Relaxed structures from a DFT study of one NO molecule in amorphous silicon oxycarbide with 9% C and no H (modelled as Si42C10O64)

They can include metastable forms, forms that only their symmetry keeps from distorting, and reference structures, such as a clean host or a free molecule. Many lattices were held, and may come from another functional. Learned potentials proposed many of the starting structures, and made any amorphous part.

A cell of the film with one added NO (10 C, 1 N, 65 O and 42 Si atoms, net moment 1 μB), relaxed in r2SCAN+rVV10:
118
Lattice="11.7218 -0.2661 -0.0354 -0.2665 11.6506 -0.3247 -0.0356 -0.3248 11.7668" pbc="T T T"
Si 9.347 10.254 -0.122
N 4.348 10.381 -0.021
O 9.813 6.561 0.349
O 7.28 6.328 0.933
Si 1.506 8.667 0.954
Si 8.93 3.257 1.124
O 10.092 2.123 1.21
O 1.389 10.208 1.407
Si 6.422 1.608 1.498
O 2.948 8.077 1.5
O 9.268 10.101 1.495
Si 1.694 0.146 1.551
Si 8.802 6.289 1.618
O 7.536 2.727 1.733
O 0.267 7.923 1.688
O 6.977 0.215 2.088
O 0.355 0.868 2.085
O 2.891 0.817 2.34
O 5.123 2.036 2.348
Si 11.128 1.816 2.393
C 9.21 4.613 2.424
O 0.085 3.542 2.789
C 9.251 7.559 2.889
Si 8.69 9.431 2.868
Si 11.131 7.439 3.015
O 7.055 9.694 2.978
Si 3.324 8.048 3.083
Si 6.272 11.121 3.139
O 4.647 11.349 3.246
Si 4.146 1.123 3.27
Si 10.874 4.465 3.407
O 11.541 5.933 3.534
O 10.15 1.359 3.593
O 4.804 8.457 3.602
O 2.954 6.614 3.736
O 2.438 9.181 3.75
O 6.854 7.058 3.894
O -0.125 8.808 4.134
O 9.239 10.297 4.137
Si 8.483 4.009 4.172
O 7.63 2.632 4.342
O 1.119 11.238 4.276
Si 8.382 6.864 4.434
O 3.723 1.995 4.582
Si 1.179 9.642 4.576
Si 5.721 7.811 4.774
O 7.022 0.161 4.855
C 10.172 3.774 4.988
Si 10.453 1.99 5.064
O 2.83 4.542 5.239
O 0.302 1.892 5.347
O 5.336 3.943 5.339
Si 3.122 6.14 5.292
Si 7.593 1.506 5.532
Si 3.846 3.3 5.544
C 8.014 5.299 5.48
O 8.996 7.943 5.465
Si 9.396 10.925 5.631
Si 0.76 0.422 5.821
C 4.854 6.638 5.881
O 6.546 8.748 5.867
O 10.975 10.885 5.985
Si 6.094 5.202 6.08
C 9.276 1.076 6.163
O 1.44 9.468 6.151
O 2.054 6.936 6.267
Si 9.563 4.555 6.564
Si 8.03 8.596 6.577
O 6.672 2.109 6.734
O 8.599 10.084 6.795
O 1.728 0.612 7.08
O 3.53 2.9 7.085
Si 2.022 8.348 7.133
O 10.857 5.269 7.356
O 3.592 8.663 7.499
Si 4.589 7.386 7.578
O 8.226 7.49 7.763
Si 9.685 1.665 7.868
Si 7.035 3.162 7.942
C 6.253 4.885 7.922
C 8.891 3.389 7.956
O 1.341 4.101 8.027
O 11.321 1.592 8.062
Si 2.682 3.258 8.431
O 3.773 6.239 8.418
Si 0.978 1.032 8.454
Si 7.202 6.458 8.54
O 5.943 7.573 8.472
O 1.113 8.429 8.463
Si 0.143 5.027 8.609
O 0.43 11.343 8.997
O 9.085 0.775 9.095
Si 4.756 5.167 9.136
O 2.07 1.968 9.198
O 6.465 2.395 9.266
O 1.001 6.111 9.437
O 3.767 3.924 9.45
Si 9.2 4.065 9.7
O 10.836 4.196 9.729
Si 0.615 7.63 9.778
O 10.721 7.376 9.895
C 8.18 5.787 10.003
O 5.386 5.901 10.486
Si 9.461 1.014 10.68
Si 9.379 7.039 10.737
O 11.087 0.958 10.822
Si 6.858 2.502 10.824
Si 0.292 -0.108 10.873
C 8.704 2.735 11.004
O 8.719 8.521 11.047
O 1.361 8.146 11.12
O 5.026 9.448 11.057
O 10.872 10.054 11.146
Si 6.767 5.428 11.242
O 8.874 -0.336 11.45
O 6.323 3.883 11.474
O 6.184 1.265 11.645
O 1.653 0.101 11.719

A cell of the film with one added NO (10 C, 1 N, 65 O and 42 Si atoms, net moment 1 μB), relaxed in r2SCAN+rVV10:
118
Lattice="11.7218 -0.2661 -0.0354 -0.2665 11.6506 -0.3247 -0.0356 -0.3248 11.7668" pbc="T T T"
Si 9.345 10.254 -0.125
O 4.424 10.45 0.037
O 9.812 6.56 0.346
O 7.278 6.33 0.93
Si 1.505 8.665 0.951
Si 8.929 3.256 1.12
O 10.09 2.12 1.206
O 1.416 10.211 1.394
Si 1.694 0.15 1.546
Si 6.42 1.611 1.495
O 2.94 8.065 1.501
O 9.262 10.102 1.492
Si 8.8 6.289 1.615
O 7.535 2.728 1.73
O 0.256 7.941 1.684
O 6.972 0.217 2.084
O 0.349 0.86 2.084
O 2.887 0.828 2.336
O 5.122 2.04 2.346
Si 11.124 1.812 2.39
C 9.209 4.613 2.42
O 0.083 3.538 2.784
C 9.248 7.559 2.887
Si 8.684 9.432 2.865
Si 11.126 7.441 3.012
O 7.05 9.695 2.975
Si 3.32 8.041 3.083
Si 6.268 11.123 3.135
O 4.642 11.35 3.238
Si 4.144 1.127 3.267
Si 10.874 4.464 3.401
O 11.542 5.933 3.521
O 10.145 1.358 3.59
O 4.801 8.453 3.599
O 2.951 6.608 3.737
O 2.434 9.176 3.749
O 6.851 7.057 3.891
O -0.128 8.805 4.136
O 9.234 10.297 4.134
Si 8.482 4.01 4.168
O 7.628 2.634 4.339
O 1.117 11.234 4.273
Si 8.38 6.864 4.431
O 3.723 1.995 4.581
Si 1.176 9.639 4.576
Si 5.718 7.81 4.771
O 7.017 0.163 4.852
C 10.172 3.774 4.983
Si 10.451 1.99 5.06
O 2.827 4.541 5.243
O 0.299 1.889 5.341
O 5.335 3.944 5.338
Si 3.12 6.139 5.293
Si 7.59 1.508 5.529
Si 3.845 3.299 5.545
C 8.013 5.299 5.477
O 8.994 7.943 5.462
Si 9.393 10.925 5.628
Si 0.757 0.421 5.817
C 4.853 6.638 5.88
O 6.544 8.748 5.864
O 10.972 10.884 5.981
Si 6.093 5.202 6.078
C 9.273 1.076 6.159
O 1.438 9.468 6.151
O 2.053 6.937 6.266
Si 9.562 4.555 6.56
Si 8.028 8.596 6.574
O 6.67 2.11 6.732
O 8.596 10.084 6.792
O 1.725 0.611 7.077
O 3.531 2.897 7.084
Si 2.022 8.349 7.132
O 10.857 5.268 7.351
O 3.592 8.665 7.497
Si 4.589 7.387 7.577
O 8.225 7.489 7.76
Si 9.682 1.666 7.863
Si 7.034 3.163 7.939
C 6.252 4.885 7.92
C 8.89 3.39 7.952
O 1.34 4.099 8.023
O 11.319 1.592 8.057
Si 2.681 3.256 8.429
O 3.772 6.24 8.416
Si 0.975 1.031 8.45
Si 7.201 6.459 8.537
O 5.943 7.574 8.469
O 1.115 8.43 8.464
Si 0.142 5.026 8.605
O 0.426 11.343 8.993
O 9.081 0.776 9.091
Si 4.754 5.167 9.133
O 2.067 1.967 9.195
O 6.464 2.396 9.263
O 3.765 3.924 9.448
O 1.001 6.11 9.432
Si 9.199 4.065 9.696
O 10.835 4.196 9.725
Si 0.616 7.628 9.776
O 10.721 7.374 9.892
C 8.179 5.787 10
O 5.385 5.9 10.483
Si 9.459 1.015 10.676
Si 9.379 7.039 10.734
O 11.084 0.959 10.817
Si 6.857 2.503 10.821
Si 0.289 -0.107 10.869
C 8.703 2.735 11.001
O 8.72 8.52 11.042
O 1.36 8.143 11.118
O 10.872 10.056 11.147
Si 6.765 5.429 11.239
N 5.158 9.378 11.347
O 8.872 -0.336 11.444
O 6.322 3.884 11.472
O 6.184 1.266 11.642
O 1.65 0.108 11.716

A cell of the film with one added NO (10 C, 1 N, 65 O and 42 Si atoms, net moment 1 μB), relaxed in r2SCAN+rVV10:
118
Lattice="11.7218 -0.2661 -0.0354 -0.2665 11.6506 -0.3247 -0.0356 -0.3248 11.7668" pbc="T T T"
Si 9.349 10.254 -0.114
O 5.808 9.101 -0.028
O 9.818 6.563 0.358
O 7.283 6.344 0.942
Si 1.51 8.67 0.963
Si 8.958 3.245 1.123
O 10.164 2.156 1.188
O 1.451 10.222 1.389
Si 1.714 0.162 1.548
Si 6.439 1.583 1.503
O 2.94 8.054 1.512
O 9.253 10.1 1.502
Si 8.805 6.29 1.626
O 7.602 2.644 1.749
O 0.254 7.968 1.706
O 6.935 0.155 2.061
O 0.378 0.867 2.116
O 2.919 0.847 2.315
Si 11.157 1.828 2.4
O 5.166 2.039 2.381
C 9.21 4.61 2.425
O 0.109 3.552 2.814
C 9.247 7.559 2.9
Si 8.682 9.428 2.877
Si 11.124 7.449 3.031
O 7.049 9.681 3.009
Si 3.317 8.034 3.095
Si 6.253 11.103 3.142
Si 4.158 1.131 3.276
O 4.63 11.341 3.255
Si 10.879 4.469 3.415
O 11.542 5.94 3.531
O 10.143 1.38 3.576
O 4.794 8.456 3.615
O 2.957 6.599 3.749
O 2.419 9.161 3.755
O 6.846 7.057 3.905
O 9.24 10.301 4.138
Si 8.483 4.013 4.176
O -0.137 8.806 4.165
O 1.121 11.23 4.281
O 7.623 2.644 4.354
Si 8.376 6.866 4.443
O 3.721 1.998 4.586
Si 1.173 9.636 4.593
O 7.013 0.172 4.841
Si 5.715 7.811 4.786
C 10.172 3.777 4.993
Si 10.445 1.991 5.057
O 0.293 1.885 5.336
O 5.335 3.943 5.348
O 2.827 4.54 5.261
Si 3.122 6.137 5.309
Si 7.585 1.509 5.534
C 8.014 5.301 5.487
O 8.987 7.948 5.472
Si 3.846 3.298 5.555
Si 9.393 10.925 5.633
Si 0.756 0.421 5.82
C 4.853 6.637 5.895
O 6.537 8.751 5.88
O 10.972 10.884 5.989
Si 6.094 5.202 6.087
C 9.27 1.076 6.157
O 1.446 9.473 6.166
O 2.054 6.939 6.278
Si 9.561 4.556 6.569
Si 8.023 8.6 6.586
O 6.67 2.102 6.747
O 8.594 10.088 6.798
O 1.722 0.616 7.079
O 3.532 2.889 7.093
Si 2.025 8.35 7.146
O 10.857 5.268 7.361
O 3.595 8.662 7.512
Si 4.59 7.384 7.594
O 8.219 7.493 7.772
Si 9.678 1.663 7.863
Si 7.033 3.163 7.949
C 6.253 4.886 7.927
C 8.889 3.389 7.959
O 1.339 4.094 8.028
O 11.314 1.584 8.059
Si 2.678 3.249 8.435
O 3.772 6.235 8.43
Si 0.971 1.025 8.455
O 5.94 7.572 8.495
O 1.118 8.427 8.477
Si 0.144 5.023 8.612
Si 7.2 6.458 8.552
O 0.43 11.333 8.996
O 9.069 0.772 9.087
Si 4.754 5.157 9.141
O 2.061 1.963 9.202
O 6.459 2.416 9.283
O 1.005 6.104 9.44
O 3.763 3.916 9.454
Si 9.201 4.061 9.704
O 10.837 4.192 9.732
Si 0.619 7.621 9.786
O 10.724 7.367 9.899
C 8.181 5.784 10.012
O 5.385 5.875 10.496
Si 9.456 1.008 10.669
Si 9.384 7.037 10.744
O 11.08 0.951 10.799
Si 6.86 2.508 10.841
Si 0.291 -0.109 10.871
C 8.706 2.728 11.007
O 8.732 8.522 11.044
O 1.357 8.134 11.133
O 10.878 10.059 11.165
Si 6.77 5.428 11.258
O 8.874 -0.336 11.453
O 6.345 3.882 11.523
N 4.725 9.208 11.464
O 1.647 0.124 11.719
O 6.18 1.271 11.654

A cell of the film with one added NO (10 C, 1 N, 65 O and 42 Si atoms, net moment 1 μB), relaxed in r2SCAN+rVV10:
118
Lattice="11.7218 -0.2661 -0.0354 -0.2665 11.6506 -0.3247 -0.0356 -0.3248 11.7668" pbc="T T T"
N 5.444 9.288 -0.05
Si 9.351 10.249 -0.111
O 9.823 6.56 0.362
O 7.289 6.337 0.947
Si 1.517 8.667 0.967
Si 8.965 3.24 1.126
O 10.175 2.156 1.19
O 1.461 10.22 1.39
Si 1.72 0.161 1.549
Si 6.444 1.58 1.508
O 2.945 8.05 1.515
O 9.257 10.097 1.506
Si 8.81 6.285 1.63
O 0.258 7.968 1.708
O 7.612 2.635 1.753
O 6.932 0.146 2.058
O 0.386 0.865 2.122
O 2.929 0.847 2.311
Si 11.164 1.827 2.404
O 5.173 2.038 2.388
C 9.215 4.606 2.429
O 0.116 3.55 2.819
C 9.251 7.555 2.904
Si 8.686 9.424 2.881
Si 11.129 7.447 3.034
O 7.054 9.677 3.012
Si 3.325 8.033 3.097
Si 6.254 11.095 3.142
Si 4.162 1.13 3.28
O 4.63 11.338 3.258
Si 10.884 4.467 3.419
O 11.548 5.938 3.533
O 10.147 1.379 3.577
O 4.798 8.457 3.627
O 2.964 6.599 3.752
O 2.423 9.16 3.755
O 6.85 7.054 3.911
O 9.245 10.297 4.142
Si 8.488 4.01 4.18
O -0.132 8.803 4.169
O 1.126 11.228 4.284
O 7.627 2.641 4.357
Si 8.38 6.862 4.448
O 3.722 1.996 4.589
Si 1.179 9.633 4.596
O 7.016 0.169 4.838
Si 5.72 7.809 4.793
C 10.176 3.774 4.997
Si 10.449 1.987 5.06
O 0.297 1.881 5.338
O 2.831 4.538 5.263
Si 3.127 6.135 5.311
O 5.339 3.939 5.353
Si 7.588 1.504 5.535
C 8.018 5.298 5.491
O 8.993 7.944 5.477
Si 3.848 3.295 5.559
Si 9.398 10.921 5.637
Si 0.76 0.418 5.823
C 4.858 6.633 5.901
O 6.543 8.746 5.887
O 10.978 10.881 5.992
Si 6.098 5.198 6.092
C 9.274 1.071 6.159
O 1.453 9.47 6.169
O 2.058 6.936 6.281
Si 9.565 4.552 6.573
Si 8.029 8.595 6.592
O 6.675 2.097 6.749
O 8.6 10.084 6.803
O 1.727 0.613 7.082
O 3.535 2.887 7.097
Si 2.03 8.346 7.15
O 10.86 5.264 7.366
O 3.6 8.659 7.517
Si 4.595 7.381 7.598
O 8.226 7.489 7.778
Si 9.682 1.659 7.866
C 6.257 4.881 7.933
Si 7.037 3.158 7.952
C 8.893 3.384 7.963
O 1.344 4.092 8.034
O 11.318 1.581 8.062
Si 2.683 3.246 8.44
O 3.777 6.234 8.438
Si 0.975 1.022 8.458
O 5.945 7.566 8.498
O 1.121 8.423 8.48
Si 0.147 5.02 8.617
Si 7.206 6.454 8.555
O 0.435 11.329 8.998
O 9.072 0.767 9.089
Si 4.759 5.154 9.147
O 2.065 1.959 9.206
O 6.463 2.409 9.286
O 1.007 6.101 9.446
O 3.768 3.913 9.46
Si 9.205 4.056 9.708
O 10.841 4.187 9.736
Si 0.622 7.62 9.791
O 10.728 7.367 9.906
C 8.186 5.779 10.017
O 5.39 5.875 10.502
Si 9.458 1.004 10.671
Si 9.386 7.034 10.749
O 11.082 0.946 10.8
Si 6.863 2.502 10.843
Si 0.293 -0.113 10.873
C 8.709 2.723 11.01
O 1.366 8.132 11.135
O 8.73 8.518 11.052
O 4.559 9.413 11.058
O 10.88 10.055 11.167
Si 6.775 5.423 11.262
O 8.877 -0.34 11.457
O 6.348 3.877 11.524
O 1.649 0.122 11.72
O 6.181 1.267 11.66

A cell of the film with one added NO (10 C, 1 N, 65 O and 42 Si atoms, net moment 1 μB), relaxed in r2SCAN+rVV10:
118
Lattice="11.7218 -0.2661 -0.0354 -0.2665 11.6506 -0.3247 -0.0356 -0.3248 11.7668" pbc="T T T"
Si 9.349 10.255 -0.11
N 1.812 3.574 0.35
O 9.829 6.567 0.364
O 2.856 3.828 0.801
O 7.294 6.36 0.947
Si 1.521 8.68 0.971
Si 8.998 3.239 1.123
O 10.254 2.211 1.167
O 1.479 10.235 1.392
Si 1.739 0.175 1.547
Si 6.47 1.565 1.514
O 2.946 8.054 1.516
O 9.25 10.102 1.506
Si 8.815 6.294 1.632
O 0.259 7.989 1.717
O 7.682 2.569 1.76
O 6.918 0.113 2.049
O 0.422 0.887 2.145
O 2.969 0.863 2.276
Si 11.208 1.862 2.402
O 5.221 2.046 2.416
C 9.218 4.613 2.43
O 0.149 3.584 2.849
C 9.252 7.564 2.907
Si 8.684 9.43 2.883
Si 11.128 7.466 3.041
O 7.051 9.672 3.025
Si 3.323 8.03 3.097
Si 6.25 11.092 3.149
Si 4.18 1.142 3.278
O 4.628 11.342 3.273
Si 10.889 4.486 3.432
O 11.548 5.958 3.543
O 10.161 1.415 3.554
O 4.794 8.46 3.63
O 2.97 6.592 3.748
O 2.415 9.148 3.758
O 6.849 7.058 3.913
O 9.246 10.309 4.137
Si 8.492 4.019 4.183
O -0.139 8.822 4.178
O 1.142 11.235 4.287
O 7.627 2.654 4.364
Si 8.38 6.87 4.45
O 3.718 2.004 4.582
Si 1.181 9.64 4.601
O 7.021 0.178 4.835
Si 5.719 7.813 4.795
Si 10.454 1.998 5.05
C 10.179 3.785 5.003
O 0.3 1.887 5.332
O 2.829 4.541 5.267
Si 3.128 6.137 5.311
O 5.339 3.94 5.356
Si 7.591 1.512 5.536
C 8.02 5.306 5.494
O 8.991 7.953 5.478
Si 3.848 3.299 5.559
Si 9.402 10.929 5.633
Si 0.766 0.426 5.82
C 4.859 6.635 5.902
O 6.541 8.751 5.89
O 10.983 10.887 5.985
C 9.281 1.08 6.15
Si 6.1 5.201 6.092
O 1.458 9.476 6.175
O 2.06 6.941 6.277
Si 9.568 4.56 6.579
Si 8.028 8.604 6.593
O 6.68 2.095 6.758
O 8.602 10.093 6.799
O 1.729 0.622 7.082
O 3.534 2.887 7.096
Si 2.032 8.348 7.152
O 10.864 5.269 7.374
O 3.601 8.656 7.523
Si 4.595 7.377 7.601
O 8.225 7.497 7.78
Si 9.685 1.665 7.859
C 6.261 4.883 7.931
Si 7.041 3.163 7.957
C 8.897 3.389 7.964
O 1.346 4.096 8.039
O 11.32 1.581 8.06
Si 2.684 3.247 8.44
O 3.778 6.227 8.438
Si 0.976 1.023 8.459
O 5.945 7.564 8.502
O 1.122 8.423 8.481
Si 0.151 5.023 8.626
Si 7.209 6.456 8.556
O 0.44 11.326 8.995
O 9.066 0.771 9.079
Si 4.764 5.15 9.146
O 2.067 1.959 9.209
O 6.463 2.432 9.299
O 3.773 3.907 9.46
O 1.01 6.105 9.456
Si 9.209 4.058 9.71
O 10.844 4.19 9.742
Si 0.623 7.624 9.795
O 10.728 7.373 9.905
C 8.189 5.781 10.019
O 5.397 5.86 10.504
Si 9.459 1.005 10.659
O 11.081 0.941 10.781
Si 9.389 7.038 10.75
Si 0.293 -0.115 10.869
Si 6.87 2.511 10.857
C 8.717 2.723 11.01
O 1.361 8.144 11.14
O 8.728 8.522 11.052
O 10.88 10.057 11.172
Si 6.782 5.425 11.27
O 8.881 -0.331 11.459
O 6.37 3.881 11.562
O 1.649 0.123 11.716
O 6.184 1.279 11.671

A cell of the film with one added NO (10 C, 1 N, 65 O and 42 Si atoms, net moment 1 μB), relaxed in r2SCAN+rVV10:
118
Lattice="11.7218 -0.2661 -0.0354 -0.2665 11.6506 -0.3247 -0.0356 -0.3248 11.7668" pbc="T T T"
Si 9.353 10.251 -0.108
O 1.774 3.687 0.243
O 9.829 6.562 0.366
N 2.697 4.184 0.754
O 7.295 6.354 0.949
Si 1.521 8.677 0.971
Si 8.996 3.237 1.126
O 10.248 2.203 1.173
O 1.473 10.231 1.395
Si 1.74 0.171 1.548
Si 6.471 1.561 1.514
O 2.947 8.055 1.517
O 9.255 10.099 1.508
Si 8.815 6.29 1.635
O 0.26 7.982 1.715
O 7.677 2.571 1.762
O 6.923 0.112 2.052
O 0.423 0.888 2.143
O 2.969 0.856 2.281
Si 11.202 1.855 2.408
O 5.218 2.04 2.412
C 9.219 4.609 2.433
O 0.145 3.576 2.849
C 9.254 7.56 2.908
Si 8.688 9.426 2.885
Si 11.13 7.46 3.04
O 7.055 9.669 3.026
Si 3.326 8.029 3.097
Si 6.254 11.089 3.151
Si 4.181 1.137 3.279
O 4.633 11.339 3.275
Si 10.891 4.48 3.433
O 11.55 5.952 3.543
O 10.16 1.405 3.561
O 4.799 8.455 3.628
O 2.969 6.592 3.749
O 2.422 9.15 3.761
O 6.852 7.053 3.914
O 9.249 10.304 4.14
Si 8.493 4.015 4.185
O -0.134 8.816 4.176
O 1.141 11.231 4.287
O 7.629 2.649 4.366
Si 8.383 6.865 4.452
O 3.721 2 4.582
Si 1.184 9.636 4.601
O 7.025 0.173 4.838
Si 5.722 7.808 4.796
C 10.18 3.78 5.005
Si 10.455 1.993 5.054
O 0.301 1.883 5.335
O 2.831 4.537 5.264
Si 3.129 6.134 5.31
O 5.342 3.937 5.356
Si 7.593 1.508 5.538
C 8.022 5.302 5.496
O 8.994 7.949 5.48
Si 3.85 3.296 5.557
Si 9.403 10.924 5.636
Si 0.767 0.421 5.821
C 4.86 6.631 5.902
O 6.543 8.746 5.891
O 10.984 10.883 5.989
Si 6.101 5.197 6.093
C 9.282 1.075 6.154
O 1.458 9.471 6.175
O 2.061 6.936 6.279
Si 9.571 4.556 6.581
Si 8.03 8.599 6.595
O 6.681 2.093 6.759
O 8.603 10.088 6.802
O 1.731 0.616 7.082
O 3.536 2.885 7.095
Si 2.032 8.344 7.152
O 10.866 5.266 7.376
O 3.601 8.652 7.524
Si 4.596 7.373 7.601
O 8.227 7.493 7.782
Si 9.688 1.661 7.863
C 6.263 4.88 7.932
Si 7.043 3.159 7.958
C 8.899 3.385 7.966
O 1.349 4.093 8.041
O 11.323 1.578 8.062
Si 2.686 3.243 8.44
O 3.78 6.223 8.438
Si 0.98 1.019 8.459
O 5.946 7.56 8.502
O 1.122 8.417 8.481
Si 0.153 5.019 8.628
Si 7.21 6.451 8.558
O 0.441 11.323 8.997
O 9.071 0.767 9.083
Si 4.765 5.146 9.147
O 2.07 1.955 9.206
O 6.466 2.426 9.3
O 3.776 3.902 9.46
O 1.011 6.1 9.46
Si 9.211 4.054 9.712
O 10.846 4.185 9.744
Si 0.625 7.62 9.797
O 10.73 7.369 9.908
C 8.19 5.777 10.021
O 5.398 5.857 10.504
Si 9.462 1.002 10.663
O 11.085 0.939 10.786
Si 9.39 7.034 10.753
Si 0.297 -0.117 10.871
Si 6.873 2.506 10.857
C 8.719 2.72 11.012
O 1.363 8.142 11.14
O 8.73 8.518 11.055
O 10.883 10.054 11.172
Si 6.783 5.42 11.271
O 8.884 -0.334 11.462
O 6.369 3.875 11.56
O 1.652 0.12 11.718
O 6.189 1.272 11.67

A cell of the film with one added NO (10 C, 1 N, 65 O and 42 Si atoms, net moment 1 μB), relaxed in r2SCAN+rVV10:
118
Lattice="11.7218 -0.2661 -0.0354 -0.2665 11.6506 -0.3247 -0.0356 -0.3248 11.7668" pbc="T T T"
Si 9.363 10.281 -0.117
O 9.844 6.591 0.351
O 7.314 6.379 0.936
Si 1.52 8.701 0.959
Si 8.995 3.268 1.115
O 10.225 2.208 1.174
O 1.472 10.255 1.377
Si 1.743 0.195 1.54
Si 6.475 1.595 1.501
O 2.94 8.069 1.51
O 9.268 10.128 1.499
N 4.453 5.508 1.6
Si 8.833 6.319 1.621
O 7.659 2.632 1.748
O 3.773 4.566 1.656
O 0.26 8.006 1.701
O 6.944 0.155 2.049
O 0.421 0.908 2.127
O 2.968 0.873 2.285
Si 11.197 1.871 2.399
O 5.215 2.065 2.394
C 9.232 4.637 2.419
O 0.146 3.592 2.824
C 9.268 7.587 2.899
Si 8.701 9.454 2.875
Si 11.143 7.483 3.033
O 7.067 9.7 3.013
Si 3.324 8.065 3.092
Si 6.271 11.121 3.142
Si 4.186 1.161 3.272
O 4.649 11.368 3.263
Si 10.901 4.502 3.416
O 11.56 5.974 3.531
O 10.167 1.421 3.562
O 4.807 8.467 3.608
O 2.454 9.232 3.727
O 2.906 6.666 3.785
O 6.862 7.076 3.9
O 9.263 10.33 4.133
Si 8.503 4.042 4.171
O -0.103 8.836 4.164
O 1.135 11.268 4.278
O 7.64 2.675 4.351
Si 8.392 6.892 4.439
O 3.729 2.031 4.572
Si 1.207 9.674 4.582
O 7.039 0.199 4.833
Si 5.728 7.829 4.779
Si 10.462 2.021 5.05
C 10.189 3.807 4.99
O 0.308 1.915 5.336
O 5.347 3.969 5.337
O 2.836 4.571 5.254
Si 3.118 6.17 5.323
Si 7.604 1.537 5.528
Si 3.855 3.329 5.546
C 8.029 5.328 5.483
O 9.003 7.976 5.466
Si 9.411 10.952 5.629
Si 0.77 0.451 5.819
C 4.861 6.661 5.891
O 6.55 8.769 5.873
O 10.989 10.911 5.99
C 9.29 1.104 6.149
Si 6.107 5.227 6.08
O 1.486 9.5 6.153
O 2.059 6.956 6.315
Si 9.577 4.584 6.566
Si 8.036 8.624 6.58
O 6.689 2.127 6.744
O 8.605 10.115 6.79
O 1.74 0.645 7.077
O 3.545 2.919 7.085
Si 2.041 8.383 7.153
O 10.872 5.298 7.356
O 3.613 8.687 7.521
Si 4.606 7.408 7.591
O 8.238 7.517 7.766
Si 9.697 1.691 7.856
Si 7.052 3.189 7.945
C 6.272 4.909 7.918
C 8.908 3.415 7.955
O 1.358 4.126 8.028
O 11.332 1.611 8.056
Si 2.695 3.277 8.431
O 3.793 6.256 8.428
Si 0.989 1.052 8.453
Si 7.219 6.481 8.546
O 5.959 7.593 8.486
O 1.126 8.477 8.477
Si 0.161 5.057 8.606
O 0.451 11.357 8.991
O 9.083 0.796 9.077
Si 4.778 5.177 9.132
O 2.078 1.991 9.199
O 6.478 2.449 9.283
O 3.785 3.937 9.45
O 1.019 6.146 9.428
Si 9.222 4.088 9.7
O 10.857 4.224 9.727
Si 0.628 7.66 9.78
O 10.734 7.404 9.892
C 8.199 5.808 10.009
O 5.413 5.894 10.483
Si 9.474 1.032 10.658
Si 9.397 7.065 10.74
O 11.097 0.973 10.785
Si 6.884 2.532 10.84
Si 0.307 -0.085 10.865
C 8.731 2.751 11.001
O 8.738 8.548 11.047
O 1.368 8.166 11.128
O 10.892 10.084 11.161
Si 6.79 5.451 11.261
O 8.894 -0.306 11.452
O 6.378 3.904 11.534
O 1.661 0.155 11.712
O 6.201 1.299 11.656

A cell of the film with one added NO (10 C, 1 N, 65 O and 42 Si atoms, net moment 1 μB), relaxed in r2SCAN+rVV10:
118
Lattice="11.7218 -0.2661 -0.0354 -0.2665 11.6506 -0.3247 -0.0356 -0.3248 11.7668" pbc="T T T"
O 5.538 9.403 -0.193
Si 9.347 10.2 -0.09
N 4.547 9.975 0.022
O 9.82 6.511 0.382
O 7.286 6.287 0.965
Si 1.513 8.617 0.987
O 10.143 2.092 1.224
Si 8.953 3.198 1.151
O 1.436 10.165 1.424
Si 6.437 1.544 1.533
O 2.947 8.009 1.536
O 9.259 10.047 1.526
Si 1.712 0.104 1.577
Si 8.808 6.238 1.651
O 0.263 7.901 1.728
O 7.582 2.627 1.771
O 6.959 0.131 2.107
O 0.375 0.815 2.135
O 2.914 0.785 2.35
Si 11.151 1.772 2.426
O 5.154 1.989 2.4
C 9.215 4.56 2.452
O 0.105 3.497 2.833
C 9.252 7.507 2.924
Si 8.686 9.377 2.901
O 7.052 9.634 3.025
Si 11.13 7.395 3.053
Si 3.323 7.986 3.12
Si 6.264 11.059 3.173
Si 4.157 1.077 3.303
O 4.641 11.295 3.285
Si 10.882 4.417 3.441
O 10.148 1.321 3.61
O 11.546 5.887 3.561
O 4.801 8.403 3.638
O 2.959 6.551 3.772
O 2.43 9.115 3.782
O 6.853 7.004 3.928
Si 8.487 3.959 4.202
O -0.129 8.755 4.183
O 9.241 10.248 4.165
O 1.126 11.181 4.308
O 7.629 2.586 4.378
Si 8.382 6.812 4.468
O 3.723 1.945 4.613
Si 1.18 9.586 4.616
Si 5.721 7.758 4.809
O 7.021 0.113 4.88
C 10.176 3.724 5.019
Si 10.452 1.938 5.088
O 2.831 4.488 5.282
Si 3.125 6.085 5.33
O 0.3 1.835 5.367
O 5.339 3.889 5.373
C 8.017 5.248 5.512
O 8.994 7.893 5.497
Si 7.592 1.455 5.563
Si 3.848 3.246 5.58
Si 9.397 10.873 5.66
Si 0.761 0.369 5.848
C 4.857 6.584 5.917
O 6.544 8.697 5.903
O 10.977 10.831 6.013
Si 6.097 5.149 6.112
C 9.277 1.024 6.187
O 1.448 9.419 6.19
O 2.057 6.885 6.301
Si 9.565 4.503 6.595
Si 8.029 8.545 6.611
O 6.675 2.051 6.771
O 8.6 10.033 6.825
O 1.727 0.562 7.109
O 3.534 2.84 7.119
Si 2.027 8.296 7.17
O 10.86 5.215 7.388
O 3.598 8.609 7.535
Si 4.593 7.331 7.614
O 8.226 7.438 7.797
Si 9.684 1.612 7.893
Si 7.037 3.11 7.975
C 8.893 3.336 7.986
C 6.256 4.832 7.953
O 11.32 1.534 8.089
O 1.344 4.044 8.058
Si 0.977 0.975 8.484
Si 2.683 3.199 8.463
O 3.776 6.183 8.453
O 5.945 7.518 8.511
O 1.12 8.374 8.5
Si 0.146 4.972 8.64
Si 7.205 6.404 8.574
O 0.433 11.283 9.025
O 9.076 0.72 9.117
O 2.067 1.912 9.23
Si 4.759 5.107 9.167
O 6.464 2.356 9.306
O 3.768 3.866 9.482
O 1.005 6.054 9.468
Si 9.204 4.009 9.73
O 10.839 4.14 9.76
Si 0.619 7.572 9.812
O 10.725 7.32 9.924
C 8.184 5.731 10.036
O 5.39 5.833 10.519
Si 9.46 0.957 10.701
O 11.084 0.899 10.835
Si 9.384 6.986 10.768
Si 0.292 -0.163 10.9
Si 6.862 2.452 10.864
C 8.709 2.678 11.034
O 8.724 8.468 11.073
O 1.36 8.085 11.156
O 10.875 10.003 11.185
Si 6.773 5.374 11.279
O 8.875 -0.388 11.48
O 6.339 3.829 11.534
O 1.65 0.062 11.747
O 6.185 1.215 11.683
